Relaxed structures from a DFT study of Mo substituting for Al at the Σ5 (310)[001] symmetric tilt grain boundary in CsCl-type NiAl

They can include metastable forms and reference structures, such as a clean host or a free molecule. Learned potentials proposed many of the starting structures, and made any amorphous part.

A slab (Al83MoNi84, net moment 4.6 μB), relaxed in r2SCAN with the first 24 atoms held:
168
Lattice="8.5913 0 0 0 9.056 0 0 0 38.56" pbc="T T F"
Al 1.433 8.987 15.665
Al 4.297 8.987 15.665
Al 7.16 8.987 15.665
Al 1.433 2.622 16.239
Al 4.297 2.622 16.239
Al 7.16 2.622 16.239
Ni 0.001 7.125 16.329
Ni 2.865 7.125 16.329
Ni 5.728 7.125 16.329
Ni 0.001 0.925 17.533
Ni 2.865 0.925 17.533
Ni 5.728 0.925 17.533
Al 1.433 5.325 17.505
Al 4.297 5.325 17.505
Al 7.16 5.325 17.505
Ni 0.001 7.131 18.692
Ni 2.865 7.131 18.692
Ni 5.728 7.131 18.692
Al 1.433 2.632 18.786
Al 4.297 2.632 18.786
Al 7.16 2.632 18.786
Al 1.433 8.985 19.389
Al 4.297 8.985 19.389
Al 7.16 8.985 19.389
Al 4.288 8.841 6.507
Al 7.172 8.842 6.507
Al 1.434 8.928 6.517
Ni 2.942 4.601 6.589
Ni 5.73 4.556 6.65
Ni 8.517 4.601 6.59
Mo 1.434 2.733 7.135
Al 4.289 2.696 7.237
Al 7.17 2.696 7.238
Ni 5.73 7.138 7.383
Ni -0.001 7.155 7.398
Ni 2.868 7.154 7.398
Ni 5.729 0.858 8.148
Ni 2.91 0.865 8.195
Ni 8.548 0.865 8.196
Al 1.434 5.369 8.288
Al 4.307 5.383 8.347
Al 7.153 5.383 8.347
Ni 0.028 3.5 9.163
Ni 2.841 3.5 9.163
Ni 5.73 3.498 9.184
Al 1.434 8.076 9.165
Al 4.302 8.068 9.176
Al 7.158 8.068 9.177
Al 1.434 1.696 10.014
Al 4.303 1.703 10.039
Al 7.157 1.703 10.039
Ni 0.013 6.273 10.141
Ni 2.856 6.273 10.141
Ni 5.729 6.29 10.162
Al 1.434 4.43 10.976
Al 4.297 4.43 10.975
Al 7.163 4.43 10.975
Ni 0.002 8.961 10.998
Ni 2.866 8.96 10.998
Ni 5.73 8.952 11.009
Ni 5.73 2.601 11.846
Ni 0.008 2.602 11.852
Ni 2.86 2.602 11.852
Al 1.433 7.18 11.934
Al 4.292 7.176 11.939
Al 7.167 7.175 11.938
Al 1.433 0.807 12.778
Al 4.296 0.806 12.782
Al 7.162 0.807 12.782
Ni 0.004 5.349 12.789
Ni 2.863 5.349 12.788
Ni 5.729 5.351 12.791
Al 1.434 3.541 13.668
Al 4.297 3.54 13.663
Al 7.162 3.54 13.663
Ni 0.002 8.097 13.775
Ni 2.865 8.097 13.774
Ni 5.729 8.093 13.779
Ni 0.002 1.694 14.538
Ni 2.864 1.694 14.537
Ni 5.729 1.691 14.536
Al 1.433 6.257 14.602
Al 4.296 6.257 14.602
Al 7.161 6.257 14.602
Ni 0.001 4.486 15.508
Ni 2.866 4.487 15.508
Ni 5.729 4.487 15.5
Ni 0.002 4.506 19.498
Ni 2.865 4.506 19.498
Ni 5.729 4.507 19.501
Al 1.433 6.27 20.427
Al 4.297 6.27 20.428
Al 7.161 6.27 20.427
Ni 0.001 1.699 20.489
Ni 2.865 1.699 20.489
Ni 5.729 1.698 20.487
Al 1.433 3.563 21.345
Al 4.297 3.563 21.346
Al 7.161 3.563 21.346
Ni 0.001 8.091 21.274
Ni 2.865 8.091 21.275
Ni 5.729 8.09 21.275
Ni 0.003 5.371 22.235
Ni 2.865 5.371 22.235
Ni 5.729 5.371 22.234
Al 1.433 0.814 22.254
Al 4.297 0.814 22.254
Al 7.161 0.814 22.254
Ni 0.003 2.644 23.149
Ni 2.866 2.644 23.149
Ni 5.73 2.644 23.148
Al 1.434 7.181 23.131
Al 4.298 7.18 23.13
Al 7.162 7.18 23.13
Al 1.434 4.463 24.049
Al 4.298 4.463 24.048
Al 7.162 4.463 24.048
Ni 0.003 8.975 24.059
Ni 2.866 8.975 24.059
Ni 5.73 8.975 24.059
Al 1.435 1.742 24.945
Al 4.299 1.743 24.945
Al 7.162 1.743 24.945
Ni 0.003 6.265 24.962
Ni 2.867 6.265 24.961
Ni 5.73 6.265 24.961
Ni 0.003 3.556 25.85
Ni 2.867 3.556 25.85
Ni 5.731 3.556 25.851
Al 1.435 8.072 25.861
Al 4.299 8.072 25.861
Al 7.163 8.072 25.861
Ni 0.003 0.859 26.746
Ni 2.867 0.859 26.746
Ni 5.731 0.859 26.746
Al 1.435 5.347 26.796
Al 4.299 5.347 26.796
Al 7.163 5.347 26.796
Al 1.436 2.677 27.666
Al 4.299 2.677 27.666
Al 7.163 2.677 27.666
Ni 0.004 7.143 27.661
Ni 2.868 7.143 27.661
Ni 5.731 7.143 27.661
Al 1.436 8.982 28.52
Al 4.3 8.982 28.52
Al 7.163 8.982 28.52
Ni 0.004 4.466 28.676
Ni 2.868 4.466 28.676
Ni 5.731 4.466 28.676
Ni 0.004 1.724 29.398
Ni 2.867 1.724 29.398
Ni 5.731 1.724 29.398
Al 1.436 6.288 29.569
Al 4.3 6.288 29.569
Al 7.163 6.288 29.569
Ni 0.004 8.128 30.229
Ni 2.867 8.128 30.229
Ni 5.731 8.128 30.229
Al 1.436 3.506 30.442
Al 4.3 3.506 30.442
Al 7.163 3.506 30.442
Al 1.436 0.706 31.291
Al 4.3 0.706 31.291
Al 7.164 0.706 31.291
Ni 0.004 2.457 32.028
Ni 2.868 2.457 32.028
Ni 5.732 2.457 32.028

A slab (Al83MoNi84, net moment 3.3 μB), relaxed in r2SCAN with the first 24 atoms held:
168
Lattice="8.5913 0 0 0 9.056 0 0 0 38.56" pbc="T T F"
Al 1.433 8.987 15.665
Al 4.297 8.987 15.665
Al 7.16 8.987 15.665
Al 1.433 2.622 16.239
Al 4.297 2.622 16.239
Al 7.16 2.622 16.239
Ni 0.001 7.125 16.329
Ni 2.865 7.125 16.329
Ni 5.728 7.125 16.329
Ni 0.001 0.925 17.533
Ni 2.865 0.925 17.533
Ni 5.728 0.925 17.533
Al 1.433 5.325 17.505
Al 4.297 5.325 17.505
Al 7.16 5.325 17.505
Ni 0.001 7.131 18.692
Ni 2.865 7.131 18.692
Ni 5.728 7.131 18.692
Al 1.433 2.632 18.786
Al 4.297 2.632 18.786
Al 7.16 2.632 18.786
Al 1.433 8.985 19.389
Al 4.297 8.985 19.389
Al 7.16 8.985 19.389
Al 1.434 8.825 6.5
Al 4.298 8.825 6.5
Al 7.162 8.825 6.5
Ni 0.001 4.575 6.643
Ni 2.865 4.575 6.643
Ni 5.729 4.575 6.643
Al 1.434 2.725 7.249
Al 4.298 2.725 7.248
Al 7.161 2.725 7.248
Ni 0.002 7.136 7.399
Ni 2.866 7.136 7.399
Ni 5.73 7.136 7.399
Ni 0.002 0.877 8.125
Ni 2.866 0.877 8.125
Ni 5.73 0.877 8.125
Al 1.434 5.374 8.338
Al 4.298 5.374 8.339
Al 7.161 5.374 8.339
Ni 0.002 3.506 9.208
Ni 2.866 3.506 9.208
Ni 5.73 3.506 9.208
Al 1.434 8.079 9.167
Al 4.298 8.079 9.167
Al 7.162 8.079 9.167
Al 1.434 1.692 10.019
Al 4.298 1.692 10.019
Al 7.162 1.692 10.019
Ni 0.002 6.283 10.15
Ni 2.866 6.283 10.15
Ni 5.729 6.284 10.15
Al 1.434 4.436 10.986
Al 4.298 4.437 10.986
Al 7.161 4.437 10.986
Ni 0.002 8.958 10.995
Ni 2.866 8.957 10.995
Ni 5.73 8.957 10.995
Ni 0.002 2.599 11.845
Ni 2.866 2.599 11.845
Ni 5.73 2.599 11.844
Al 1.434 7.18 11.937
Al 4.297 7.179 11.936
Al 7.161 7.179 11.936
Al 1.433 0.805 12.777
Al 4.297 0.805 12.777
Al 7.161 0.805 12.777
Ni 0.002 5.354 12.795
Ni 2.865 5.354 12.795
Ni 5.729 5.354 12.795
Al 1.434 3.539 13.663
Al 4.298 3.539 13.663
Al 7.161 3.539 13.663
Ni 0.002 8.096 13.777
Ni 2.866 8.096 13.777
Ni 5.729 8.096 13.777
Ni 0.001 1.693 14.533
Ni 2.865 1.693 14.533
Ni 5.729 1.692 14.532
Al 1.433 6.258 14.605
Al 4.297 6.258 14.604
Al 7.161 6.258 14.605
Ni 0.002 4.486 15.504
Ni 2.864 4.486 15.504
Ni 5.729 4.486 15.505
Ni 0.001 4.507 19.497
Ni 2.866 4.506 19.497
Ni 5.729 4.507 19.503
Al 1.433 6.27 20.427
Al 4.297 6.27 20.428
Al 7.161 6.27 20.427
Ni 0.001 1.699 20.488
Ni 2.865 1.699 20.489
Ni 5.729 1.699 20.486
Al 1.433 3.563 21.344
Al 4.298 3.562 21.346
Al 7.161 3.562 21.346
Ni 0.002 8.091 21.277
Ni 2.865 8.091 21.277
Ni 5.729 8.09 21.273
Ni 0.003 5.369 22.232
Ni 2.865 5.368 22.232
Ni 5.73 5.371 22.239
Al 1.434 0.815 22.253
Al 4.299 0.814 22.253
Al 7.159 0.814 22.253
Ni 0.002 2.644 23.149
Ni 2.866 2.644 23.149
Ni 5.73 2.642 23.15
Al 1.434 7.178 23.129
Al 4.296 7.18 23.13
Al 7.163 7.18 23.13
Al 4.296 4.462 24.049
Al 7.164 4.463 24.049
Al 1.434 4.462 24.05
Ni 0.004 8.975 24.053
Ni 2.865 8.975 24.054
Ni 5.73 8.972 24.061
Al 1.435 1.745 24.946
Al 4.298 1.74 24.945
Al 7.163 1.74 24.945
Ni 0.006 6.266 24.962
Ni 2.865 6.266 24.962
Ni 5.73 6.268 24.957
Ni 5.731 3.55 25.845
Ni 0.001 3.553 25.854
Ni 2.869 3.553 25.854
Al 1.435 8.072 25.859
Al 4.295 8.073 25.862
Al 7.167 8.073 25.862
Ni 0.011 0.856 26.741
Ni 2.86 0.856 26.741
Ni 5.731 0.854 26.752
Al 1.436 5.346 26.799
Al 4.304 5.352 26.783
Al 7.158 5.353 26.783
Al 1.435 2.688 27.684
Al 4.3 2.663 27.666
Al 7.163 2.663 27.666
Ni 0.01 7.147 27.67
Ni 2.862 7.147 27.67
Ni 5.731 7.154 27.654
Al 1.436 8.986 28.523
Al 4.288 8.992 28.528
Al 7.175 8.992 28.528
Ni 2.905 4.458 28.642
Ni 8.558 4.458 28.643
Ni 5.731 4.462 28.658
Ni 5.731 1.728 29.412
Ni 0.037 1.756 29.436
Ni 2.834 1.756 29.435
Al 1.436 6.239 29.599
Al 4.292 6.282 29.552
Al 7.17 6.282 29.551
Ni 0.026 8.118 30.235
Ni 2.845 8.118 30.235
Ni 5.731 8.105 30.211
Al 4.301 3.529 30.443
Al 7.161 3.529 30.443
Mo 1.437 3.543 30.578
Al 1.436 0.739 31.311
Al 4.312 0.664 31.283
Al 7.151 0.664 31.283
Ni 5.731 2.432 32.029
Ni 2.975 2.449 32.09
Ni 8.488 2.449 32.09

A slab (Al83MoNi84, net moment 3.3 μB), relaxed in r2SCAN with the first 24 atoms held:
168
Lattice="8.5913 0 0 0 9.056 0 0 0 38.56" pbc="T T F"
Al 1.433 8.987 15.665
Al 4.297 8.987 15.665
Al 7.16 8.987 15.665
Al 1.433 2.622 16.239
Al 4.297 2.622 16.239
Al 7.16 2.622 16.239
Ni 0.001 7.125 16.329
Ni 2.865 7.125 16.329
Ni 5.728 7.125 16.329
Ni 0.001 0.925 17.533
Ni 2.865 0.925 17.533
Ni 5.728 0.925 17.533
Al 1.433 5.325 17.505
Al 4.297 5.325 17.505
Al 7.16 5.325 17.505
Ni 0.001 7.131 18.692
Ni 2.865 7.131 18.692
Ni 5.728 7.131 18.692
Al 1.433 2.632 18.786
Al 4.297 2.632 18.786
Al 7.16 2.632 18.786
Al 1.433 8.985 19.389
Al 4.297 8.985 19.389
Al 7.16 8.985 19.389
Al 1.434 8.862 6.434
Al 4.299 8.873 6.44
Al 7.16 8.872 6.439
Ni 2.873 4.604 6.628
Ni 5.729 4.619 6.617
Ni 8.585 4.604 6.629
Al 1.433 2.763 7.234
Al 4.308 2.755 7.216
Al 7.149 2.755 7.216
Ni 2.912 7.139 7.32
Ni 8.546 7.137 7.318
Ni 5.73 7.167 7.349
Ni 2.885 0.92 8.071
Ni 5.729 0.893 8.117
Ni 8.573 0.92 8.071
Al 1.433 5.388 8.325
Al 4.312 5.393 8.327
Al 7.146 5.393 8.327
Mo 1.432 8.072 9.092
Al 4.305 8.097 9.134
Al 7.154 8.098 9.134
Ni 2.873 3.531 9.198
Ni 5.729 3.514 9.191
Ni 8.585 3.53 9.198
Al 1.434 1.697 9.987
Al 4.295 1.706 10.005
Al 7.164 1.706 10.006
Ni 2.882 6.288 10.138
Ni 5.729 6.296 10.148
Ni 8.575 6.287 10.138
Al 1.433 4.442 10.982
Al 4.301 4.442 10.983
Al 7.157 4.442 10.984
Ni 2.871 8.96 10.978
Ni 5.729 8.973 10.983
Ni 8.587 8.959 10.979
Ni 0.003 2.609 11.837
Ni 2.864 2.609 11.836
Ni 5.729 2.608 11.838
Al 1.434 7.185 11.925
Al 4.299 7.187 11.936
Al 7.159 7.187 11.937
Al 1.433 0.805 12.768
Al 4.296 0.81 12.773
Al 7.162 0.81 12.773
Ni 0 5.356 12.797
Ni 2.866 5.356 12.797
Ni 5.729 5.354 12.797
Al 1.433 3.542 13.662
Al 4.294 3.541 13.662
Al 7.164 3.541 13.662
Ni 0.001 8.095 13.782
Ni 2.866 8.095 13.782
Ni 5.729 8.102 13.777
Ni 0.002 1.692 14.531
Ni 2.864 1.692 14.531
Ni 5.729 1.695 14.527
Al 1.433 6.26 14.601
Al 4.296 6.259 14.605
Al 7.161 6.259 14.605
Ni 0.003 4.487 15.505
Ni 2.864 4.487 15.505
Ni 5.729 4.483 15.5
Ni 0.001 4.506 19.499
Ni 2.866 4.506 19.499
Ni 5.729 4.506 19.5
Al 1.433 6.27 20.427
Al 4.297 6.27 20.428
Al 7.161 6.27 20.427
Ni 0 1.698 20.488
Ni 2.865 1.698 20.488
Ni 5.729 1.698 20.488
Al 1.434 3.562 21.345
Al 4.298 3.562 21.346
Al 7.161 3.562 21.346
Ni 0.002 8.09 21.275
Ni 2.865 8.09 21.275
Ni 5.729 8.091 21.275
Ni 0.003 5.37 22.235
Ni 2.865 5.37 22.235
Ni 5.73 5.371 22.235
Al 1.433 0.814 22.254
Al 4.298 0.814 22.254
Al 7.161 0.814 22.254
Ni 0.002 2.644 23.149
Ni 2.866 2.644 23.149
Ni 5.73 2.644 23.15
Al 1.434 7.18 23.131
Al 4.298 7.18 23.131
Al 7.162 7.18 23.131
Al 1.435 4.463 24.049
Al 4.298 4.463 24.048
Al 7.162 4.463 24.048
Ni 0.003 8.974 24.059
Ni 2.866 8.974 24.059
Ni 5.73 8.974 24.059
Al 1.435 1.742 24.945
Al 4.299 1.742 24.945
Al 7.163 1.742 24.945
Ni 0.003 6.264 24.962
Ni 2.867 6.265 24.962
Ni 5.731 6.264 24.961
Ni 0.003 3.555 25.851
Ni 2.867 3.555 25.851
Ni 5.731 3.555 25.851
Al 1.435 8.072 25.861
Al 4.299 8.071 25.861
Al 7.163 8.071 25.861
Ni 0.004 0.859 26.746
Ni 2.867 0.859 26.746
Ni 5.731 0.858 26.746
Al 1.435 5.347 26.796
Al 4.299 5.347 26.796
Al 7.163 5.347 26.796
Al 1.436 2.676 27.666
Al 4.3 2.676 27.666
Al 7.163 2.676 27.666
Ni 0.004 7.142 27.661
Ni 2.868 7.142 27.661
Ni 5.732 7.142 27.661
Al 1.436 8.982 28.52
Al 4.3 8.982 28.52
Al 7.163 8.982 28.52
Ni 0.004 4.466 28.676
Ni 2.868 4.466 28.676
Ni 5.732 4.466 28.676
Ni 0.004 1.723 29.398
Ni 2.868 1.723 29.398
Ni 5.731 1.723 29.398
Al 1.436 6.288 29.569
Al 4.3 6.288 29.569
Al 7.163 6.288 29.569
Ni 0.004 8.128 30.229
Ni 2.868 8.128 30.229
Ni 5.732 8.128 30.229
Al 1.436 3.506 30.442
Al 4.3 3.505 30.442
Al 7.163 3.506 30.442
Al 1.436 0.706 31.291
Al 4.3 0.706 31.291
Al 7.164 0.706 31.291
Ni 0.005 2.456 32.029
Ni 2.868 2.456 32.029
Ni 5.732 2.456 32.029

A slab (Al83MoNi84, net moment 2.8 μB), relaxed in r2SCAN with the first 24 atoms held:
168
Lattice="8.5913 0 0 0 9.056 0 0 0 38.56" pbc="T T F"
Al 1.433 8.987 15.665
Al 4.297 8.987 15.665
Al 7.16 8.987 15.665
Al 1.433 2.622 16.239
Al 4.297 2.622 16.239
Al 7.16 2.622 16.239
Ni 0.001 7.125 16.329
Ni 2.865 7.125 16.329
Ni 5.728 7.125 16.329
Ni 0.001 0.925 17.533
Ni 2.865 0.925 17.533
Ni 5.728 0.925 17.533
Al 1.433 5.325 17.505
Al 4.297 5.325 17.505
Al 7.16 5.325 17.505
Ni 0.001 7.131 18.692
Ni 2.865 7.131 18.692
Ni 5.728 7.131 18.692
Al 1.433 2.632 18.786
Al 4.297 2.632 18.786
Al 7.16 2.632 18.786
Al 1.433 8.985 19.389
Al 4.297 8.985 19.389
Al 7.16 8.985 19.389
Al 1.434 8.825 6.5
Al 4.298 8.825 6.5
Al 7.162 8.825 6.5
Ni 0.002 4.575 6.643
Ni 2.865 4.575 6.643
Ni 5.729 4.575 6.643
Al 1.434 2.725 7.248
Al 4.298 2.725 7.248
Al 7.161 2.725 7.248
Ni 0.002 7.136 7.399
Ni 2.866 7.136 7.399
Ni 5.73 7.136 7.399
Ni 0.002 0.878 8.125
Ni 2.866 0.878 8.125
Ni 5.73 0.877 8.125
Al 1.434 5.374 8.339
Al 4.298 5.374 8.339
Al 7.161 5.374 8.339
Ni 0.002 3.506 9.208
Ni 2.866 3.506 9.208
Ni 5.73 3.506 9.209
Al 1.434 8.079 9.167
Al 4.298 8.079 9.167
Al 7.162 8.079 9.167
Al 1.434 1.692 10.019
Al 4.298 1.692 10.019
Al 7.162 1.692 10.019
Ni 0.002 6.284 10.15
Ni 2.865 6.284 10.15
Ni 5.729 6.283 10.15
Al 1.434 4.437 10.986
Al 4.298 4.437 10.986
Al 7.162 4.437 10.986
Ni 0.002 8.958 10.995
Ni 2.866 8.958 10.995
Ni 5.729 8.957 10.995
Ni 0.002 2.599 11.844
Ni 2.866 2.599 11.844
Ni 5.73 2.599 11.845
Al 1.434 7.179 11.937
Al 4.297 7.18 11.937
Al 7.161 7.18 11.937
Al 1.433 0.805 12.777
Al 4.297 0.805 12.777
Al 7.161 0.805 12.777
Ni 0.002 5.354 12.796
Ni 2.865 5.354 12.795
Ni 5.729 5.354 12.795
Al 1.434 3.539 13.664
Al 4.297 3.539 13.663
Al 7.161 3.539 13.663
Ni 0.002 8.096 13.777
Ni 2.866 8.096 13.777
Ni 5.729 8.096 13.777
Ni 0.001 1.692 14.533
Ni 2.865 1.692 14.533
Ni 5.729 1.693 14.532
Al 1.433 6.258 14.605
Al 4.297 6.258 14.604
Al 7.16 6.258 14.605
Ni 0.001 4.486 15.505
Ni 2.865 4.486 15.505
Ni 5.729 4.485 15.503
Ni 0.002 4.506 19.5
Ni 2.865 4.506 19.5
Ni 5.729 4.506 19.498
Al 1.434 6.27 20.428
Al 4.296 6.269 20.427
Al 7.162 6.269 20.427
Ni 0 1.698 20.484
Ni 2.866 1.698 20.484
Ni 5.729 1.7 20.489
Al 1.434 3.562 21.345
Al 4.299 3.562 21.346
Al 7.16 3.562 21.346
Ni 0.001 8.091 21.278
Ni 2.866 8.091 21.278
Ni 5.729 8.089 21.272
Al 1.434 0.815 22.248
Ni 0.002 5.367 22.238
Ni 2.867 5.367 22.238
Ni 5.73 5.368 22.231
Al 4.3 0.815 22.252
Al 7.159 0.815 22.252
Ni 0.003 2.642 23.145
Ni 2.866 2.642 23.145
Al 1.435 7.177 23.128
Al 4.3 7.177 23.127
Al 7.16 7.178 23.127
Ni 5.73 2.643 23.156
Ni 0.002 8.974 24.048
Ni 2.867 8.974 24.047
Al 1.435 4.459 24.05
Al 4.3 4.459 24.051
Al 7.161 4.459 24.051
Ni 5.73 8.972 24.058
Al 1.435 1.74 24.94
Al 4.299 1.742 24.947
Al 7.163 1.742 24.948
Ni 0.001 6.264 24.957
Ni 2.869 6.264 24.957
Ni 5.731 6.265 24.955
Ni 0.011 3.551 25.857
Ni 2.86 3.551 25.857
Ni 5.731 3.552 25.86
Al 1.435 8.069 25.856
Al 4.298 8.071 25.856
Al 7.164 8.072 25.856
Ni 0.01 0.851 26.736
Ni 2.861 0.85 26.736
Ni 5.731 0.85 26.748
Al 4.295 5.345 26.786
Al 7.168 5.345 26.786
Al 1.436 5.354 26.793
Al 1.436 2.666 27.675
Al 4.295 2.664 27.673
Al 7.169 2.664 27.674
Ni 2.878 7.147 27.653
Ni 5.732 7.144 27.663
Ni 8.586 7.146 27.654
Al 1.436 8.976 28.523
Al 4.294 8.988 28.518
Al 7.17 8.989 28.518
Ni 5.732 4.47 28.629
Ni 0.02 4.471 28.679
Ni 2.852 4.471 28.678
Ni 0.033 1.71 29.448
Ni 2.841 1.709 29.448
Ni 5.731 1.704 29.416
Al 1.437 6.294 29.563
Al 4.298 6.279 29.556
Al 7.166 6.279 29.556
Ni 0.005 8.122 30.237
Ni 2.867 8.122 30.237
Ni 5.732 8.118 30.216
Al 4.322 3.518 30.406
Al 7.142 3.518 30.406
Al 1.437 3.515 30.48
Al 4.302 0.67 31.33
Al 7.163 0.672 31.328
Mo 1.437 0.798 31.326
Ni 5.732 2.467 32.015
Ni 2.971 2.499 32.068
Ni 8.494 2.501 32.067

A slab (Al83MoNi84, net moment 0.8 μB), relaxed in r2SCAN with the first 24 atoms held:
168
Lattice="8.5913 0 0 0 9.056 0 0 0 38.56" pbc="T T F"
Al 1.433 8.987 15.665
Al 4.297 8.987 15.665
Al 7.16 8.987 15.665
Al 1.433 2.622 16.239
Al 4.297 2.622 16.239
Al 7.16 2.622 16.239
Ni 0.001 7.125 16.329
Ni 2.865 7.125 16.329
Ni 5.728 7.125 16.329
Ni 0.001 0.925 17.533
Ni 2.865 0.925 17.533
Ni 5.728 0.925 17.533
Al 1.433 5.325 17.505
Al 4.297 5.325 17.505
Al 7.16 5.325 17.505
Ni 0.001 7.131 18.692
Ni 2.865 7.131 18.692
Ni 5.728 7.131 18.692
Al 1.433 2.632 18.786
Al 4.297 2.632 18.786
Al 7.16 2.632 18.786
Al 1.433 8.985 19.389
Al 4.297 8.985 19.389
Al 7.16 8.985 19.389
Al 1.434 8.825 6.5
Al 4.298 8.825 6.5
Al 7.162 8.825 6.5
Ni 0.002 4.574 6.643
Ni 2.865 4.574 6.643
Ni 5.729 4.574 6.643
Al 1.434 2.725 7.248
Al 4.297 2.725 7.248
Al 7.161 2.725 7.249
Ni 0.002 7.135 7.399
Ni 2.866 7.135 7.399
Ni 5.73 7.135 7.399
Ni 0.002 0.877 8.125
Ni 2.866 0.877 8.125
Ni 5.729 0.877 8.125
Al 1.434 5.374 8.339
Al 4.297 5.374 8.339
Al 7.161 5.374 8.339
Ni 0.002 3.506 9.209
Ni 2.866 3.506 9.209
Ni 5.73 3.506 9.208
Al 1.434 8.079 9.167
Al 4.298 8.079 9.167
Al 7.162 8.079 9.167
Al 1.434 1.692 10.019
Al 4.298 1.692 10.019
Al 7.162 1.692 10.019
Ni 0.002 6.283 10.15
Ni 2.865 6.283 10.15
Ni 5.729 6.283 10.15
Al 1.434 4.436 10.986
Al 4.297 4.436 10.986
Al 7.162 4.436 10.986
Ni 0.002 8.957 10.995
Ni 2.865 8.957 10.995
Ni 5.729 8.957 10.995
Ni 0.002 2.598 11.845
Ni 2.866 2.598 11.845
Ni 5.73 2.599 11.844
Al 1.434 7.179 11.937
Al 4.297 7.179 11.936
Al 7.161 7.179 11.936
Al 1.433 0.804 12.777
Al 4.297 0.805 12.777
Al 7.161 0.805 12.777
Ni 0.001 5.354 12.796
Ni 2.866 5.354 12.796
Ni 5.729 5.354 12.794
Al 1.434 3.539 13.664
Al 4.297 3.539 13.663
Al 7.161 3.539 13.663
Ni 0.002 8.095 13.777
Ni 2.866 8.095 13.777
Ni 5.729 8.096 13.777
Ni 0.001 1.692 14.533
Ni 2.865 1.692 14.532
Ni 5.729 1.693 14.533
Al 1.433 6.258 14.605
Al 4.297 6.258 14.604
Al 7.16 6.258 14.605
Ni 0.001 4.486 15.505
Ni 2.865 4.486 15.505
Ni 5.729 4.486 15.504
Ni 0.003 4.506 19.504
Ni 2.864 4.506 19.504
Ni 5.729 4.508 19.497
Al 1.433 6.272 20.424
Al 4.297 6.271 20.425
Al 7.161 6.271 20.425
Ni 0.001 1.699 20.492
Ni 2.865 1.699 20.492
Ni 5.729 1.693 20.488
Al 1.434 3.559 21.347
Al 4.3 3.56 21.345
Al 7.159 3.56 21.345
Ni 0 8.092 21.272
Ni 2.867 8.092 21.272
Ni 5.729 8.091 21.278
Ni 0.002 5.371 22.229
Ni 2.866 5.371 22.229
Ni 5.73 5.373 22.226
Al 1.433 0.812 22.258
Al 4.298 0.812 22.259
Al 7.161 0.811 22.26
Al 1.434 7.182 23.123
Al 4.297 7.182 23.129
Al 7.163 7.181 23.129
Ni 2.87 2.644 23.153
Ni 5.73 2.638 23.152
Ni 8.59 2.644 23.153
Al 1.435 4.462 24.043
Al 4.301 4.466 24.04
Al 7.16 4.466 24.04
Ni 0.005 8.968 24.065
Ni 2.865 8.968 24.064
Ni 5.731 8.967 24.076
Al 1.435 1.745 24.945
Al 4.298 1.736 24.949
Al 7.164 1.736 24.949
Ni 0.01 6.263 24.946
Ni 2.859 6.263 24.945
Ni 5.731 6.273 24.952
Ni 2.873 3.562 25.838
Ni 5.731 3.559 25.84
Ni 8.589 3.564 25.839
Al 1.435 8.066 25.875
Al 4.288 8.063 25.881
Al 7.175 8.063 25.881
Ni 5.731 0.847 26.755
Ni 0.016 0.861 26.751
Ni 2.855 0.859 26.752
Al 1.436 5.346 26.794
Al 4.302 5.368 26.778
Al 7.16 5.368 26.778
Al 4.306 2.669 27.648
Al 7.157 2.669 27.648
Al 1.436 2.686 27.665
Ni 0.053 7.122 27.728
Ni 2.82 7.124 27.726
Ni 5.731 7.154 27.691
Al 4.286 8.991 28.529
Al 7.177 8.99 28.529
Ni 2.909 4.469 28.618
Ni 5.732 4.477 28.646
Ni 8.554 4.468 28.617
Al 1.436 8.992 28.559
Ni 5.732 1.736 29.401
Ni 2.873 1.758 29.402
Ni 8.59 1.758 29.401
Al 4.303 6.292 29.586
Al 7.16 6.291 29.586
Mo 1.437 6.239 29.69
Ni 5.732 8.168 30.243
Ni 2.875 8.126 30.28
Ni 8.588 8.126 30.28
Al 4.299 3.548 30.427
Al 7.164 3.547 30.427
Al 1.436 3.578 30.444
Al 1.436 0.754 31.283
Al 4.294 0.759 31.302
Al 7.17 0.759 31.303
Ni 0.003 2.506 32.024
Ni 2.869 2.506 32.024
Ni 5.731 2.512 32.02
